Relaxed structures: Pm-3m VTc(100) on P63/mmc Ru(10-10)

4 cells of VTc(100) on 3 of Ru(10-10), with [011] along [0001]; the film is strained by +0.5% and −4.7% in the plane and +1.2% along its normal. The learned potential PET-MAD placed the film on the substrate, for up to three pairs of terminations. DFT then relaxed up to 6 Å on each side of the interface, with the rest of the substrate held and the rest of the film rigid, and the same atoms of each slab alone.

The interface (30 Ru, 16 Tc and 16 V atoms), relaxed in r2SCAN+rVV10:
62
Lattice="0 4.2669 0 -8.0975 0 0 0 0 35.84" pbc="T T F"
Ru -8.097 3.196 6.829
Ru -5.397 3.196 6.829
Ru -2.698 3.196 6.829
Ru -6.746 1.063 7.491
Ru -4.047 1.063 7.491
Ru -1.348 1.063 7.491
Ru -6.749 3.199 9.015
Ru -4.05 3.199 9.015
Ru -1.35 3.199 9.015
Ru -5.399 1.065 9.784
Ru -2.699 1.065 9.784
Ru 0 1.065 9.784
Ru -5.399 3.2 11.369
Ru -2.7 3.2 11.369
Ru -0.001 3.2 11.369
Ru -4.07 1.066 12.132
Ru -1.33 1.066 12.132
Ru -6.748 1.066 12.158
Ru -4.08 3.199 13.665
Ru -1.32 3.199 13.664
Ru -6.748 3.199 13.778
Ru -2.7 1.066 14.339
Ru -8.086 1.065 14.518
Ru -5.411 1.065 14.519
Ru -2.7 3.199 15.915
Ru -8.095 3.199 16.103
Ru -5.402 3.199 16.104
Ru -3.944 1.065 16.701
Ru -1.455 1.065 16.7
Ru -6.749 1.065 17.001
V -6.75 3.197 18.442
V -2.702 3.197 18.382
V -4.787 1.063 18.704
V -0.616 1.063 18.705
Tc -2.702 1.063 20.011
Tc -6.75 1.063 20.09
Tc -4.732 3.196 20.051
Tc -0.671 3.196 20.051
V -4.722 1.063 21.627
V -0.682 1.063 21.627
V -6.75 3.196 21.607
V -2.702 3.196 21.576
Tc -6.75 1.063 23.09
Tc -2.702 1.063 23.072
Tc -4.725 3.196 23.076
Tc -0.678 3.196 23.076
V -4.726 1.063 24.641
V -0.677 1.063 24.641
V -6.751 3.196 24.641
V -2.702 3.196 24.641
Tc -6.75 1.063 26.111
Tc -2.701 1.063 26.111
Tc -4.726 3.197 26.111
Tc -0.677 3.197 26.111
V -4.725 1.065 27.705
V -0.676 1.065 27.705
V -6.75 3.198 27.705
V -2.701 3.198 27.705
Tc -6.748 1.067 29.046
Tc -2.7 1.067 29.046
Tc -4.724 3.2 29.046
Tc -0.675 3.2 29.046

The strained slab of Pm-3m VTc(100) alone (16 Tc and 16 V atoms), relaxed in r2SCAN+rVV10:
32
Lattice="0 4.2669 0 -8.0975 0 0 0 0 24" pbc="T T F"
V -0.63 1.028 6.824
V -4.593 1.063 6.788
V -6.797 3.2 6.825
V -2.833 3.218 6.788
Tc -6.747 1.059 8.155
Tc -2.695 1.06 8.176
Tc -4.732 3.195 8.177
Tc -0.68 3.193 8.155
V -4.727 1.059 9.762
V -0.67 1.059 9.765
V -6.756 3.194 9.765
V -2.7 3.194 9.761
Tc -6.747 1.06 11.219
Tc -2.703 1.059 11.219
Tc -4.723 3.193 11.219
Tc -0.679 3.194 11.219
V -4.726 1.06 12.783
V -0.677 1.06 12.783
V -6.75 3.194 12.783
V -2.701 3.194 12.783
Tc -6.749 1.06 14.254
Tc -2.701 1.06 14.254
Tc -4.725 3.194 14.254
Tc -0.676 3.194 14.254
V -4.725 1.062 15.847
V -0.676 1.062 15.847
V -6.749 3.195 15.847
V -2.7 3.195 15.847
Tc -6.748 1.064 17.188
Tc -2.699 1.064 17.188
Tc -4.723 3.198 17.188
Tc -0.675 3.198 17.188

The interface (30 Ru, 16 Tc and 16 V atoms), relaxed in r2SCAN+rVV10:
62
Lattice="0 4.2669 0 -8.0975 0 0 0 0 35.84" pbc="T T F"
Ru -8.097 3.196 6.806
Ru -5.397 3.196 6.806
Ru -2.698 3.196 6.806
Ru -6.746 1.063 7.467
Ru -4.047 1.063 7.467
Ru -1.348 1.063 7.467
Ru -6.749 3.199 8.991
Ru -4.05 3.199 8.991
Ru -1.35 3.199 8.991
Ru -5.399 1.065 9.761
Ru -2.699 1.065 9.761
Ru 0 1.065 9.761
Ru -5.399 3.2 11.345
Ru -2.7 3.2 11.345
Ru -0.001 3.2 11.345
Ru -6.748 1.064 12.106
Ru -4.049 1.065 12.11
Ru -1.348 1.064 12.107
Ru -6.741 3.193 13.691
Ru -4.043 3.204 13.679
Ru -1.351 3.191 13.686
Ru -5.375 1.062 14.419
Ru -2.707 1.065 14.413
Ru -0.002 1.075 14.426
Ru -8.094 3.159 16
Ru -5.392 3.22 16.007
Ru -2.694 3.21 16.01
Ru -6.751 1.006 16.679
Ru -1.328 0.961 16.698
Ru -4.043 1.205 16.752
Tc -7.962 0.003 18.678
Tc -5.991 2.206 18.655
Tc -1.862 2.258 18.653
Tc -3.935 4.036 18.652
V -1.902 0.002 20.102
V -3.924 2.034 20.084
V -7.977 2.125 20.144
V -5.943 4.243 20.12
Tc -5.945 2.102 21.674
Tc -1.899 2.102 21.669
Tc -7.969 4.248 21.689
Tc -3.92 4.249 21.659
V -3.92 2.102 23.142
V -1.895 4.237 23.147
V -7.969 2.108 23.155
V -5.944 4.234 23.151
Tc -5.945 2.104 24.701
Tc -1.896 2.104 24.701
Tc -7.969 4.238 24.701
Tc -3.921 4.238 24.701
V -7.971 2.105 26.173
V -3.922 2.105 26.173
V -5.947 4.238 26.173
V -1.898 4.238 26.173
Tc -5.948 2.104 27.756
Tc -1.899 2.104 27.756
Tc -7.973 4.238 27.756
Tc -3.924 4.238 27.756
V -7.965 2.108 29.099
V -3.916 2.108 29.099
V -5.941 4.242 29.099
V -1.892 4.242 29.099

The strained slab of Pm-3m VTc(100) alone (16 Tc and 16 V atoms), relaxed in r2SCAN+rVV10:
32
Lattice="0 4.2669 0 -8.0975 0 0 0 0 24" pbc="T T F"
Tc -5.928 2.026 6.87
Tc -1.915 2.029 6.866
Tc -7.917 4.16 6.87
Tc -3.836 4.161 6.867
V -7.935 2.03 8.176
V -3.889 2.03 8.189
V -5.913 4.164 8.177
V -1.862 4.163 8.189
Tc -5.912 2.029 9.801
Tc -1.861 2.029 9.803
Tc -7.936 4.162 9.801
Tc -3.889 4.162 9.804
V -7.939 2.029 11.241
V -3.89 2.029 11.249
V -5.909 4.162 11.241
V -1.86 4.162 11.248
Tc -5.912 2.029 12.818
Tc -1.863 2.029 12.818
Tc -7.936 4.162 12.818
Tc -3.888 4.162 12.818
V -7.938 2.029 14.289
V -3.889 2.029 14.289
V -5.914 4.162 14.289
V -1.865 4.162 14.289
Tc -5.915 2.029 15.872
Tc -1.867 2.029 15.872
Tc -7.94 4.162 15.872
Tc -3.891 4.162 15.872
V -7.932 2.033 17.216
V -3.883 2.033 17.216
V -5.908 4.166 17.216
V -1.859 4.166 17.216
